Relaxed structures: amorphous SiO2/HfO2 with an oxide layer of 50% Li and 50% Y

Each slab has the added oxide between SiO2 below and HfO2 above. Learned potentials melted, quenched and relaxed it. DFT then relaxed only its middle, for up to 12 steps.

A slab (Hf24Li4O104Si24Y4), relaxed in r2SCAN:
160
Lattice="10.5 0 0 0 10.5 0 0 0 28" pbc="T T F"
O 4.816 9.271 5.135
O 5.303 1.534 5.261
O 7.318 10.379 5.346
O 2.946 6.941 5.358
O 1.127 8.597 5.449
O 5.71 4.229 5.562
Si 5.718 0.02 5.709
O 1.994 0.681 5.778
O 5.503 6.865 5.843
O 0.053 6.23 5.925
Si 4.252 7.87 5.851
Si 1.434 7.113 6.044
Si 5.011 2.874 6.143
O 3.381 3.003 6.109
O 7.854 5.862 6.061
O 9.991 10.393 6.052
O 0.699 2.908 6.219
O 8.59 2.023 6.336
Si 6.28 5.552 6.349
Si 1.025 9.971 6.277
Si 8.499 0.38 6.358
Si 2.096 2.129 6.534
Si 9.253 5.872 6.893
Si 9.8 2.844 7.066
O 5.594 0.103 7.332
O 3.852 8.416 7.318
O 9.397 4.352 7.432
O 5.571 2.79 7.688
O 1.685 7.072 7.663
O 1.512 9.627 7.808
O 8.112 10.235 7.801
O 6.005 5.307 7.95
O 2.183 1.842 8.139
O 9.069 6.907 8.157
Si 2.499 8.381 8.199
O 10.091 1.973 8.402
Si 6.66 10.375 8.514
Si 5.738 3.947 8.827
Si 0.965 2.19 9.234
O 6.259 8.977 9.19
O 6.783 0.944 9.698
O 7.045 3.516 9.688
O 0.828 3.741 9.714
O 4.516 4.194 9.831
Si 8.897 6.848 9.754
O 2.987 8.199 9.801
O 7.641 5.914 10.084
O 10.273 6.175 10.277
O 0.939 1.212 10.529
O 8.332 8.182 10.495
Si 6.739 8.586 10.679
Si 0.09 4.668 10.835
Si 7.519 4.524 10.857
Li 2.285 10.149 11.07
Si 7.266 0.826 11.246
Si 3.818 7.604 11.19
O 5.453 7.739 11.179
O 8.865 1.003 11.404
O 9.031 4.163 11.388
Si 4.623 4.63 11.407
O 3.721 5.99 11.501
O 6.852 9.822 11.738
O 3.877 0.622 11.809
Si 10.439 0.806 11.83
O 6.222 4.761 11.829
O 6.335 1.876 12.054
O 0.975 4.719 12.125
O 0.494 9.837 12.158
O 4.108 3.35 12.259
O 3.166 8.492 12.397
Si 4.734 1.85 12.46
O 0.21 1.783 13.09
O 9.555 7.139 13.361
Hf 3.723 10.064 13.714
Y 10.256 5.175 13.763
Y 0.559 8.523 13.933
O 4.624 1.377 14.009
O 6.076 6.482 14.382
O 8.124 4.873 14.745
Y 8.024 7.661 14.797
O 4.885 9.067 14.835
O 2.02 10.266 14.799
O 1.417 6.193 14.877
Hf 0.728 2.012 14.985
Li 4.475 7.196 14.999
Si 6.581 5.166 15.11
O 9.441 9.375 15.09
O 2.282 3.193 15.187
Li 4.085 2.503 15.336
O 10.206 3.615 15.424
O 5.51 3.998 15.425
Hf 2.062 4.926 16.261
O 9.34 6.775 16.438
O 0.26 0.945 16.622
O 3.741 0.947 16.683
O 3.788 6.087 16.667
O 7.346 8.546 16.672
O 7.382 0.594 16.78
Hf 9.065 4.737 16.8
O 6.895 5.628 16.765
Y 5.482 9.824 16.891
Hf 1.979 10.232 17.003
Hf 9.049 9.817 17.095
O 3.341 8.822 17.297
Hf 5.111 4.572 17.391
O 0.482 5.063 17.446
O 0.569 8.829 17.354
O 3.276 3.675 17.62
O 8.41 3.221 17.801
Hf 0.038 7.05 18.281
Hf 7.304 7.247 18.323
Hf 7.33 1.737 18.403
Hf 3.846 1.881 18.445
O 5.648 2.989 18.36
Hf 3.813 7.28 18.429
O 5.592 8.308 18.496
Li 0.11 1.639 18.622
O 8.923 8.408 18.631
O 5.437 0.583 18.846
O 8.987 0.592 18.839
O 2.087 0.736 18.779
O 8.863 5.816 18.816
O 1.981 6.514 18.813
O 5.396 5.853 18.89
O 0.221 1.841 20.518
O 3.721 1.846 20.512
O 7.217 1.842 20.513
O 0.218 7.091 20.522
O 3.723 7.096 20.52
O 7.219 7.092 20.522
O 0.222 4.565 20.713
O 3.716 4.569 20.714
O 7.217 4.568 20.714
O 0.218 9.816 20.709
O 3.717 9.82 20.717
O 7.22 9.815 20.712
Hf 1.967 0.432 20.999
Hf 5.47 0.43 21
Hf 8.968 0.431 20.999
Hf 1.968 5.68 21.007
Hf 5.467 5.682 21.007
Hf 8.97 5.681 21.005
Hf 0.219 3.095 22.1
Hf 3.718 3.093 22.099
Hf 7.217 3.094 22.097
Hf 0.219 8.348 22.101
Hf 3.718 8.345 22.104
Hf 7.219 8.343 22.104
O 1.976 1.799 22.472
O 5.47 1.799 22.471
O 8.961 1.803 22.469
O 1.967 4.239 22.532
O 5.464 4.24 22.528
O 8.97 4.242 22.524
O 5.469 7.049 22.482
O 1.975 7.052 22.476
O 8.97 7.051 22.477
O 1.964 9.493 22.526
O 5.47 9.489 22.525
O 8.969 9.493 22.525

A slab (Hf24Li4O104Si24Y4), relaxed in r2SCAN:
160
Lattice="10.5 0 0 0 10.5 0 0 0 28" pbc="T T F"
O 3.835 1.949 5.138
O 5.42 7.312 5.136
O 4.566 9.791 5.22
O 7.179 9.641 5.298
O 4.214 4.76 5.384
O 2.009 0.063 5.571
O 0.617 8.298 5.628
O 9.753 10.49 5.629
O 2.869 7.014 5.675
Si 5.799 8.831 5.702
Si 3.579 0.453 5.781
O 0.619 5.64 5.764
Si 4.319 6.324 5.88
O 7.817 1.751 5.987
Si 3.627 3.347 5.983
Si 8.202 0.136 6.11
Si 0.658 9.84 6.126
O 2.006 3.444 6.161
Si 1.352 7.005 6.224
O 9.778 3.491 6.271
Si 0.667 4.243 6.594
Si 8.435 2.931 6.971
O 5.976 8.555 7.295
O 3.978 0.544 7.359
O 4.425 3.103 7.379
O 7.401 4.099 7.494
O 4.625 6.351 7.482
O 0.725 9.852 7.735
O 8.092 10.269 7.704
O 1.272 7.04 7.857
Si 4.677 1.736 8.217
O 0.771 4.534 8.192
O 8.822 2.155 8.338
Si 5.634 7.336 8.308
O 6.238 1.427 8.541
Si 7.788 0.97 8.753
O 6.863 6.361 8.758
Si 7.087 4.751 8.962
Si 1.173 5.922 9.007
O 2.522 8.715 9.002
Si 1.317 9.767 9.245
O 4.107 2.042 9.689
O 4.838 7.744 9.665
O 5.851 4.126 9.791
O 8.425 4.401 9.806
O 2.552 6.228 9.87
O 10.452 6.105 10.036
Si 3.254 7.71 10.019
O 10.463 9.55 10.124
O 2.144 0.24 10.333
O 7.958 0.77 10.313
Si 4.974 3.003 10.706
Si 9.631 4.9 10.771
O 6.162 2.194 11.472
O 0.105 3.866 11.505
O 3.012 8.446 11.465
O 3.916 3.708 11.647
Li 2.062 3.205 11.696
Si 10.063 9.608 11.712
Si 2.522 9.978 11.744
Si 7.602 1.158 11.883
Li 7.204 4.162 11.902
O 8.649 5.633 11.88
O 9.682 8.077 12.002
O 8.91 0.045 12.316
O 1.032 9.95 12.516
O 3.626 0.213 12.658
O 8.241 2.467 12.673
Si 9.175 6.844 12.866
O 6.467 0.494 13.087
Li 4.402 4.715 13.157
O 6.206 4.587 13.499
O 10.42 6.136 13.6
Si 4.947 0.118 13.67
O 1.641 2.299 13.798
Y 10.054 3.488 13.752
O 7.923 7.204 13.794
Li 7.17 9.177 14.139
O 5.144 9.158 14.272
Y 6.763 2.7 14.356
O 2.447 8.248 14.568
O 3.767 3.918 14.758
Y 1.038 0.032 14.937
O 4.817 1.233 14.906
Si 2.312 3.279 14.889
O 8.366 4.249 14.889
Hf 7.014 5.772 14.932
O 9.791 1.543 14.982
O 1.28 4.546 15.081
O 5.068 6.596 15.13
Hf 1.082 6.837 15.069
O 10.364 8.56 15.209
Hf 4.13 8.203 15.82
O 2.324 2.365 16.317
O 7.281 2.219 16.469
O 7.857 7.019 16.483
O 2.7 10.098 16.523
Y 4.17 5.093 16.629
O 2.614 6.732 16.564
O 8.079 9.997 16.642
O 6.343 4.803 16.743
Hf 9.139 1.414 16.82
O 0.048 6.493 16.821
Hf 4.162 1.087 16.919
Hf 9.328 8.342 16.922
O 5.187 9.688 16.954
O 0.12 10.493 17.061
O 4.567 3.092 17.513
O 5.041 6.945 17.746
O 10.302 2.769 17.764
Hf 6.521 3.006 18.146
Hf 6.843 6.413 18.145
Hf 1.62 2.941 18.191
Hf 1.456 6.678 18.244
Hf 6.744 10.072 18.198
Hf 1.58 9.86 18.268
O 5.485 1.133 18.464
O 2.364 4.784 18.543
O 0.173 8.343 18.476
O 2.581 1.185 18.675
O 7.993 1.235 18.717
O 2.691 8.238 18.741
O 7.795 8.261 18.704
O 7.687 4.637 18.813
O 1.433 2.963 20.374
O 6.678 2.979 20.373
O 1.437 6.466 20.375
O 6.682 6.469 20.373
O 1.43 9.972 20.368
O 6.68 9.966 20.366
O 3.957 2.973 20.572
O 9.207 2.972 20.567
O 3.96 6.47 20.568
O 9.212 6.467 20.562
O 3.957 9.972 20.561
O 9.204 9.968 20.572
Hf 2.842 1.22 20.854
Hf 8.094 1.221 20.854
Hf 2.844 4.721 20.86
Hf 8.091 4.721 20.857
Hf 2.844 8.221 20.852
Hf 8.093 8.216 20.854
Hf 5.428 9.97 21.949
Hf 0.178 2.968 21.956
Hf 5.428 2.972 21.958
Hf 0.177 6.467 21.955
Hf 5.429 6.471 21.958
Hf 0.18 9.968 21.953
O 1.471 1.216 22.328
O 6.72 1.222 22.321
O 1.471 4.716 22.33
O 6.722 4.724 22.332
O 1.471 8.223 22.322
O 6.722 8.221 22.325
O 4.281 1.219 22.38
O 9.531 1.221 22.381
O 4.28 4.724 22.389
O 9.53 4.721 22.384
O 4.281 8.225 22.379
O 9.531 8.214 22.381

A slab (Hf24Li4O104Si24Y4), relaxed in r2SCAN:
160
Lattice="10.5 0 0 0 10.5 0 0 0 28" pbc="T T F"
O 3.696 0.195 5.169
O 1.957 2.213 5.207
O 0.95 10.071 5.256
O 6.264 9.827 5.369
O 7.103 7.134 5.542
Si 2.177 0.62 5.629
O 6.562 4.452 5.637
O 9.173 5.46 5.633
O 8.821 9.131 5.552
O 1.336 4.87 5.723
O 0.394 7.495 5.884
Si 5.102 0.3 6.025
O 3.919 3.954 5.981
Si 7.304 8.705 5.997
Si 10.387 9.056 6.04
O 5.554 1.892 6.145
Si 2.313 3.588 6.073
Si 7.601 5.665 6.079
Si 0.138 5.901 6.234
Si 5.445 3.518 6.439
O 2.238 0.575 7.237
O 4.855 10.169 7.51
O 2.057 3.175 7.62
O 6.982 8.707 7.611
O 10.259 9.547 7.582
O 7.612 5.646 7.702
O 0.058 5.784 7.848
O 5.776 3.847 8.029
Si 1.889 1.726 8.305
O 4.657 7.613 8.415
Si 5.565 8.991 8.375
O 3.035 5.672 8.6
O 0.335 1.472 8.701
Si 6.919 4.729 8.833
Si 1.404 5.956 8.871
Si 10.296 10.442 8.911
Si 4.299 6.354 9.426
O 1.503 7.495 9.424
O 8.717 10.399 9.4
O 2.861 1.714 9.581
O 8.05 3.893 9.657
O 5.795 5.638 9.715
O 6.112 9.577 9.787
O 0.983 4.802 9.889
O 0.53 9.725 10.129
O 3.091 9.762 10.206
Si 7.733 9.448 10.289
Si 1.789 8.782 10.388
O 8.035 7.928 10.593
Si 2.921 0.772 10.917
O 3.736 6.658 10.96
Si 8.459 3.576 11.241
Li 5.629 0.23 11.27
Si 0.971 4.584 11.467
O 7.446 10.248 11.687
O 8.515 2.048 11.759
O 9.919 4.139 11.771
O 1.654 0.989 11.878
O 4.166 1.167 11.911
O 1.952 8.35 11.934
O 2.137 3.653 11.991
O 7.294 4.375 11.972
O 1.278 5.994 12.18
Y 7.309 6.624 12.214
Si 2.624 6.896 12.207
Si 8.011 0.839 12.762
Hf 2.51 2.217 13.32
O 6.648 1.311 13.524
O 5.733 5.662 13.514
O 8.979 6.776 13.532
O 6.485 8.266 13.586
O 9.124 0.122 13.681
Y 6.093 3.58 13.718
O 3.261 6.802 13.667
Li 9.843 3.752 13.783
Li 8.375 8.742 13.944
O 2.652 0.478 14.317
O 0.823 2.513 14.426
O 4.131 2.773 14.541
O 8.078 3.723 14.505
Hf 5.104 7.231 14.499
Y 4.816 0.404 14.579
Y 0.572 0.228 14.829
O 0.125 5.1 15.042
Si 9.582 6.37 14.97
Li 1.979 5.958 15.146
O 4.193 8.94 15.214
O 10.313 7.73 15.512
O 8.288 5.948 15.945
Si 7.834 4.35 15.969
O 6.221 4.173 16.29
Hf 0.674 3.319 16.364
O 2.454 4.447 16.372
O 5.259 1.378 16.547
O 5.144 6.801 16.475
O 10.225 1.206 16.561
Hf 4.053 3.104 16.821
O 9.052 3.608 16.814
O 2.214 7.096 16.817
O 1.894 9.649 16.751
O 2.292 2.017 16.855
Hf 3.787 8.419 17.088
O 8.88 9.112 17.242
O 5.985 9.251 17.172
Hf 0.423 8.351 17.368
Si 7.405 8.884 17.914
O 0.552 4.575 18.137
O 4.148 4.613 18.24
Hf 5.732 5.882 18.224
Hf 5.501 0.516 18.344
Hf 2.04 0.632 18.314
Hf 9.308 0.687 18.322
Hf 2.267 5.683 18.264
O 3.802 9.954 18.44
O 7.439 4.953 18.549
O 7.217 7.507 18.716
O 0.4 9.936 18.72
O 4.062 1.99 18.764
O 8.007 2.273 18.845
Hf 9.11 4.114 18.779
O 0.698 7.124 18.848
O 4.028 7.156 18.8
O 7.435 10.265 18.81
O 0.404 2.03 18.883
O 2.274 0.729 20.476
O 5.779 0.729 20.476
O 9.277 0.728 20.477
O 2.281 5.979 20.476
O 5.783 5.979 20.473
O 9.279 5.978 20.475
O 2.282 3.256 20.676
O 5.784 3.257 20.673
O 9.282 3.256 20.675
O 2.281 8.508 20.671
O 5.78 8.507 20.668
O 9.281 8.506 20.671
Hf 0.53 2.144 20.962
Hf 4.034 2.146 20.961
Hf 7.532 2.144 20.962
Hf 0.531 7.395 20.958
Hf 4.03 7.395 20.956
Hf 7.531 7.394 20.956
Hf 2.283 4.73 22.063
Hf 5.784 4.734 22.061
Hf 9.281 4.73 22.063
Hf 2.28 9.982 22.061
Hf 5.779 9.979 22.06
Hf 9.279 9.981 22.061
O 0.528 0.776 22.435
O 4.028 0.777 22.433
O 7.529 0.777 22.437
O 0.532 6.026 22.431
O 4.034 6.027 22.43
O 7.531 6.03 22.434
O 0.531 3.584 22.49
O 4.035 3.587 22.487
O 7.532 3.587 22.487
O 0.53 8.835 22.483
O 4.031 8.835 22.484
O 7.528 8.836 22.48

A slab (Hf24Li4O104Si24Y4), relaxed in r2SCAN:
160
Lattice="10.5 0 0 0 10.5 0 0 0 28" pbc="T T F"
O 8.274 3.358 5.008
O 6.327 1.685 5.089
O 5.627 4.313 5.323
O 10.084 5.055 5.417
O 4.597 10.316 5.449
O 1.891 0.118 5.548
Si 6.782 3.162 5.58
O 0.167 2.249 5.722
O 9.786 10.264 5.849
Si 9.652 3.538 5.864
O 1.067 7.062 5.87
O 9.02 7.674 5.889
Si 5.993 0.391 6.017
O 7.184 9.766 5.951
O 3.271 8.268 6.089
O 3.303 5.57 6.164
Si 10.114 6.482 6.227
Si 3.222 9.884 6.169
Si 0.534 0.724 6.251
Si 8.67 9.215 6.38
Si 4.653 4.762 6.589
Si 2.508 6.942 6.581
O 6.888 3.154 7.208
O 4.352 3.371 7.425
O 9.363 3.619 7.447
O 5.704 0.952 7.541
O 5.41 5.811 7.555
O 3.261 10.345 7.721
O 9.987 6.098 7.819
O 0.81 0.624 7.881
Si 5.638 2.513 8.014
O 8.748 9.251 8.001
O 2.224 7.022 8.174
Si 9.175 4.836 8.486
O 6.569 7.898 8.499
O 7.698 5.417 8.75
Si 2.168 0.381 8.771
Si 6.348 6.304 8.755
Si 7.664 8.905 9.171
Si 1.957 7.847 9.525
O 5.534 2.542 9.608
O 1.93 9.458 9.571
O 2.603 1.381 9.94
O 9.838 4.507 9.922
O 0.453 7.447 9.932
O 6.899 10.134 9.884
O 5.748 6.15 10.24
O 8.483 8.207 10.377
O 2.978 7.213 10.581
Si 9.894 7.836 11.035
O 4.542 10.347 11.044
Si 5.548 2.573 11.221
Si 3.274 0.809 11.338
Si 6.165 10.28 11.345
Si 10.282 5.002 11.406
O 1.371 5.241 11.499
O 6.272 3.978 11.586
Si 5.539 5.481 11.705
O 6.521 1.385 11.8
O 3.945 5.117 11.809
Si 2.685 6.164 11.793
O 9.529 6.424 11.806
O 4.05 2.204 11.885
O 10.376 9.013 12.048
O 10.459 1.21 12.124
O 2.228 0.039 12.304
O 9.822 3.8 12.412
O 6.535 9.21 12.426
Si 0.623 10.339 12.743
O 6.016 6.362 12.951
Si 0.136 2.519 13.125
O 2.622 7.048 13.102
O 1.661 2.842 13.387
Li 4.412 7.76 13.556
Y 7.532 2.912 13.718
Y 8.03 7.982 13.662
O 5.471 3.523 13.95
Hf 3.55 3.106 14.179
O 0.35 10.268 14.314
O 9.668 2.2 14.384
O 10.08 6.922 14.549
O 8.001 9.844 14.727
O 7.806 4.598 14.851
O 3.358 4.823 14.994
Y 5.664 5.508 15.194
Y 2.035 6.592 15.176
O 7.431 7.047 15.428
O 4.269 7.314 15.409
Li 6.299 0.03 15.615
Hf 9.297 0.444 15.567
O 7.397 1.739 15.57
O 3.908 1.859 15.6
Hf 9.069 5.849 15.838
O 0.713 5.82 16.802
O 2.137 8.147 16.895
O 5.542 9.447 17.041
O 9.666 9.439 17
O 5.638 4.012 17.057
O 8.965 4.192 17.165
Li 7.277 7.936 17.216
Hf 7.465 2.821 17.268
O 2.268 3.44 17.355
Hf 4.197 7.885 17.36
Hf 3.972 2.514 17.498
O 8.951 1.362 17.618
O 5.925 6.741 17.737
O 8.938 6.846 17.681
Hf 0.363 7.781 17.759
O 6.111 1.687 18.215
O 3.575 6.13 18.291
O 3.64 0.872 18.47
Hf 1.988 4.89 18.649
Hf 5.461 5.159 18.789
Hf 9.13 10.28 18.797
Hf 5.405 10.394 18.791
Hf 9.35 5.176 18.886
Li 2.365 10.154 19.086
O 7.373 4.184 19.199
O 0.526 6.444 19.232
O 4.008 8.906 19.225
O 7.404 9.416 19.164
O 3.934 3.819 19.28
O 0.297 3.852 19.312
O 0.335 9.231 19.255
O 2.129 5.087 20.929
O 5.631 5.091 20.93
O 9.122 5.091 20.931
O 2.129 10.336 20.924
O 5.63 10.339 20.926
O 9.121 10.34 20.925
O 2.133 2.56 21.12
O 5.634 2.563 21.125
O 9.132 2.564 21.123
O 2.132 7.81 21.122
O 5.632 7.812 21.126
O 9.131 7.813 21.123
Hf 0.383 3.676 21.411
Hf 3.883 3.676 21.411
Hf 7.382 3.681 21.414
Hf 0.383 8.924 21.407
Hf 3.884 8.925 21.408
Hf 7.381 8.93 21.411
Hf 2.132 1.088 22.507
Hf 5.633 1.09 22.511
Hf 9.131 1.091 22.509
Hf 2.132 6.339 22.512
Hf 5.633 6.34 22.515
Hf 9.131 6.341 22.514
O 0.384 2.236 22.936
O 3.882 2.235 22.937
O 7.383 2.237 22.937
O 0.381 5.045 22.882
O 3.882 5.045 22.884
O 7.38 5.047 22.893
O 0.383 7.487 22.937
O 3.881 7.487 22.939
O 7.383 7.489 22.94
O 0.38 10.295 22.877
O 3.881 10.294 22.879
O 7.38 10.296 22.887

A slab (Hf24Li4O104Si24Y4), relaxed in r2SCAN:
160
Lattice="10.5 0 0 0 10.5 0 0 0 29" pbc="T T F"
O 10.432 10.447 5.388
O 2.629 0.649 5.489
O 0.204 5.222 5.486
O 7.85 9.579 5.511
O 2.8 4.302 5.606
O 0.784 2.546 5.666
O 5.471 4.987 5.718
O 8.093 5.905 5.677
O 9.876 7.841 5.84
O 6.049 7.687 5.87
O 5.212 10.276 5.885
Si 1.084 0.961 5.97
Si 1.238 4.073 6.067
Si 9.383 9.387 6.081
O 4.524 2.376 6.201
Si 6.55 6.152 6.184
Si 9.622 6.257 6.186
Si 4.257 4.004 6.301
Si 6.425 9.243 6.269
Si 4.026 0.804 6.357
O 1.032 0.646 7.557
O 1.184 4.244 7.679
O 9.28 9.691 7.686
O 6.723 6.075 7.779
O 9.85 6.064 7.805
O 3.598 0.367 7.891
O 4.113 4.438 7.858
O 6.734 9.429 7.871
Li 3.195 6.303 8.068
O 4.492 7.407 8.473
Si 8.024 10.09 8.635
Si 2.177 0.593 8.68
O 7.815 1.216 8.725
Si 0.467 5.274 8.699
O 5.628 2.714 9.005
Si 5.784 6.643 8.978
O 1.694 6.366 9.101
Si 4.716 4.012 9.332
O 2.566 1.823 9.562
Li 4.527 8.932 9.604
O 1.347 9.981 9.622
O 5.563 5.268 9.824
Si 6.837 1.963 9.883
O 8.846 9.606 9.967
O 6.509 7.604 10.057
O 0.009 5.258 10.276
O 3.547 3.936 10.413
Si 10.445 9.499 10.395
Si 1.062 6.574 10.633
O 0.227 7.923 10.679
O 7.378 3.228 10.808
O 6.487 0.712 10.856
Si 2.728 2.618 10.983
O 4.416 9.689 11.299
O 1.244 2.998 11.36
Si 6.373 7.259 11.662
O 10.406 10.308 11.775
O 7.324 5.926 11.862
Si 5.811 10.109 11.943
O 1.887 6.236 11.955
O 3.603 1.945 12.117
Si 7.494 4.297 12.066
O 4.883 6.849 12.142
Li 3.112 0.139 12.321
O 6.734 8.748 12.259
O 8.965 4.171 12.747
Y 0.619 4.315 12.776
Li 5.081 2.448 13.158
Si 10.454 9.852 13.322
O 5.723 0.392 13.374
O 6.649 3.853 13.406
Hf 3.5 6.55 13.502
O 1.576 9.814 13.57
O 9.81 8.474 13.753
O 9.758 0.538 14.177
O 0.856 2.675 14.317
O 2.094 5.153 14.376
O 3.404 8.248 14.465
O 10.077 5.372 14.725
O 4.666 5.577 14.683
Hf 8.196 4.431 14.775
Si 2.489 9.524 14.902
O 3.319 0.4 15.019
Si 10.216 1.8 15.047
Hf 5.397 0.577 15.329
O 4.797 2.493 15.286
O 7.594 6.239 15.382
O 8.929 2.674 15.497
Si 1.003 5.389 15.566
Y 9.383 7.524 15.575
O 7.222 0.666 15.965
Y 2.485 2.406 16.002
Hf 5.13 4.357 16.102
O 1.061 6.866 16.167
O 1.663 9.324 16.247
O 0.445 1.349 16.433
O 7.084 3.991 16.562
O 1.064 4.251 16.703
O 3.604 3.962 17.241
O 4.862 10.133 17.151
O 9.267 5.574 17.32
Hf 7.803 1.858 17.4
O 7.178 8.072 17.353
Hf 7.348 6.044 17.535
O 5.368 5.87 17.635
O 9.868 8.281 17.594
Hf 1.429 8.182 17.839
O 2.659 1.339 17.888
O 3.386 7.605 17.996
O 6.027 2.059 18.209
O 8.973 0.305 18.297
O 9.359 2.863 18.322
Hf 5.168 8.486 18.343
Hf 0.369 1.219 18.441
Hf 10.454 4.547 18.47
Hf 4.397 0.995 18.7
Y 3.523 5.471 18.791
O 1.263 6.284 18.933
Hf 8.466 8.747 18.885
O 1.069 9.881 19.048
O 1.256 3.033 19.073
O 6.752 9.794 19.138
O 7.682 6.711 19.42
O 4.285 9.807 19.686
O 5.135 7.738 20.34
O 10.279 4.795 20.596
O 4.87 5.01 20.579
O 10.099 8.219 20.606
O 10.308 1.194 20.697
O 5.064 1.305 20.811
O 2.33 4.809 20.814
O 2.252 8.271 20.754
O 2.269 1.153 20.9
Hf 1.429 3.016 21.041
Hf 6.256 9.966 21.047
O 7.524 4.509 21.104
Hf 1.223 6.471 21.06
Hf 1.141 9.967 21.124
Hf 6.465 6.336 21.231
O 7.5 8.361 21.274
O 7.575 0.877 21.699
Hf 6.377 2.814 22.189
Hf 3.739 8.244 22.169
Hf 9.103 4.695 22.288
Hf 3.859 4.944 22.323
Hf 9.161 8.036 22.325
Hf 3.791 1.057 22.421
Hf 9.336 1.357 22.42
O 3.015 3.021 22.492
O 0.1 3.02 22.567
O 10.409 6.447 22.629
O 5.088 6.773 22.605
O 5.035 9.78 22.617
O 7.969 6.387 22.748
O 2.596 6.561 22.658
O 2.485 9.904 22.73
O 10.008 9.932 22.773
O 8.187 2.967 23.129
O 5.547 4.3 23.109
O 5.317 1.748 23.429

A slab (Hf24Li4O104Si24Y4), relaxed in r2SCAN:
160
Lattice="10.5 0 0 0 10.5 0 0 0 28" pbc="T T F"
O 8.019 7.15 5.08
O 6.321 9.27 5.185
O 5.318 6.712 5.331
O 8.17 0.663 5.535
O 4.869 4.063 5.473
O 5.598 1.404 5.707
O 0.346 6.641 5.727
Si 6.573 7.713 5.658
O 3.066 2.214 5.885
Si 6.651 0.181 5.972
O 2.818 5.676 5.978
O 0.367 1.914 6.123
Si 4.449 5.534 6.072
Si 9.285 6.987 6.118
Si 4.62 2.615 6.205
O 8.524 3.012 6.304
Si 9.27 1.555 6.4
O 1.88 10.378 6.45
Si 1.857 1.486 6.682
Si 1.638 6.504 6.729
O 9.398 8.479 6.771
O 8.886 5.684 7.001
O 2.342 7.92 7.049
O 6.735 7.722 7.278
Si 8.494 4.187 7.417
O 6.513 10.289 7.57
O 9.37 0.597 7.723
O 4.791 5.529 7.668
Si 1.972 9.331 7.684
O 4.869 2.918 7.806
Si 9.541 9.507 8.027
O 7.057 4.287 8.117
O 1.124 5.967 8.195
O 2.27 1.735 8.27
O 9.59 3.572 8.445
Si 6.81 8.898 8.387
Si 5.484 4.293 8.462
O 0.569 9.319 8.52
O 3.149 9.835 8.676
O 8.366 9.005 8.992
Si 2.965 0.772 9.521
Si 1.024 5.6 9.755
O 5.994 8.827 9.773
Si 9.974 3.234 9.955
Li 3.071 3.27 10.014
O 0.965 3.958 9.997
O 4.059 1.693 10.126
O 5.257 4.451 10.057
O 9.894 1.62 10.226
O 2.463 5.98 10.439
O 10.359 6.429 10.461
Li 0.261 8.406 10.481
O 1.989 0.338 10.83
O 9.004 3.903 10.982
O 7.507 0.314 11.065
Si 6.622 9.347 11.197
Si 9.044 0.822 11.338
Si 5.605 4.776 11.646
O 9.837 9.893 11.589
O 7.789 8.248 11.658
Si 2.845 5.53 11.948
O 2.766 3.862 11.968
O 6.999 5.338 12.085
Y 9.119 5.569 12.189
O 4.422 5.816 12.158
Si 2.053 0.604 12.444
O 5.617 9.681 12.358
O 5.285 3.362 12.495
Si 8.994 8.845 12.589
O 8.857 1.734 12.705
O 3.432 1.39 12.922
O 0.899 1.666 12.906
Si 3.753 2.971 12.942
O 10.033 7.649 12.899
O 1.819 6.133 13.04
O 1.878 9.697 13.244
Y 6.688 0.618 13.62
Si 10.115 2.401 13.608
O 10.335 4.027 13.602
O 8.427 9.668 13.814
Hf 1.295 7.995 14.068
O 3.557 3.62 14.423
O 6.45 2.305 14.981
O 9.874 1.953 15.112
Y 1.687 4.669 15.058
O 6.18 6.464 15.179
O 2.665 7.177 15.201
Y 5.573 4.378 15.317
O 10.477 8.129 15.537
Li 9.149 9.639 15.501
O 6.3 10.062 15.486
Hf 6.256 8.152 16.103
O 1.436 3.186 16.682
O 3.999 5.21 16.697
O 8.482 0.385 16.824
O 4.433 0.884 16.816
Hf 6.419 1.407 16.799
O 8.712 5.614 16.836
O 1.127 5.781 16.887
O 1.115 0.602 17.019
Hf 9.88 1.894 17.125
Hf 3.143 7.037 17.134
O 7.91 8.233 17.195
O 5.474 3.214 17.32
Hf 9.977 7.1 17.274
Hf 2.821 1.702 17.43
O 7.997 2.814 17.418
O 4.75 8.177 17.374
O 1.717 8.205 17.773
Hf 8.342 4.532 18.426
Hf 1.273 4.46 18.479
Hf 4.641 4.506 18.533
Hf 8.263 9.799 18.512
O 10.136 3.321 18.576
Hf 1.07 9.82 18.593
Li 4.676 9.979 18.625
O 9.903 8.572 18.678
O 6.532 0.367 18.773
O 2.986 3.23 18.756
O 6.478 5.385 18.922
O 2.826 0.415 18.988
O 9.878 0.608 18.972
O 10.05 5.819 19.009
O 2.981 5.868 18.959
O 1.21 4.57 20.646
O 4.705 4.572 20.649
O 8.215 4.574 20.648
O 1.205 9.821 20.641
O 4.715 9.822 20.642
O 8.21 9.824 20.641
O 1.214 1.85 20.829
O 8.211 1.849 20.835
O 4.708 1.85 20.834
O 1.211 7.096 20.839
O 4.71 7.098 20.837
O 8.208 7.099 20.837
Hf 2.96 0.732 21.12
Hf 6.46 0.733 21.123
Hf 9.961 0.731 21.121
Hf 2.96 5.979 21.131
Hf 6.459 5.982 21.128
Hf 9.959 5.98 21.131
Hf 1.212 3.314 22.227
Hf 4.709 3.315 22.23
Hf 8.213 3.315 22.228
Hf 1.21 8.565 22.226
Hf 4.711 8.567 22.225
Hf 8.21 8.57 22.226
O 9.963 2.165 22.648
O 2.955 4.606 22.605
O 6.46 4.609 22.599
O 9.964 4.608 22.606
O 2.957 9.856 22.588
O 6.462 9.862 22.597
O 9.959 9.86 22.596
O 2.96 2.162 22.655
O 6.46 2.168 22.651
O 2.962 7.416 22.657
O 6.458 7.419 22.655
O 9.958 7.418 22.654
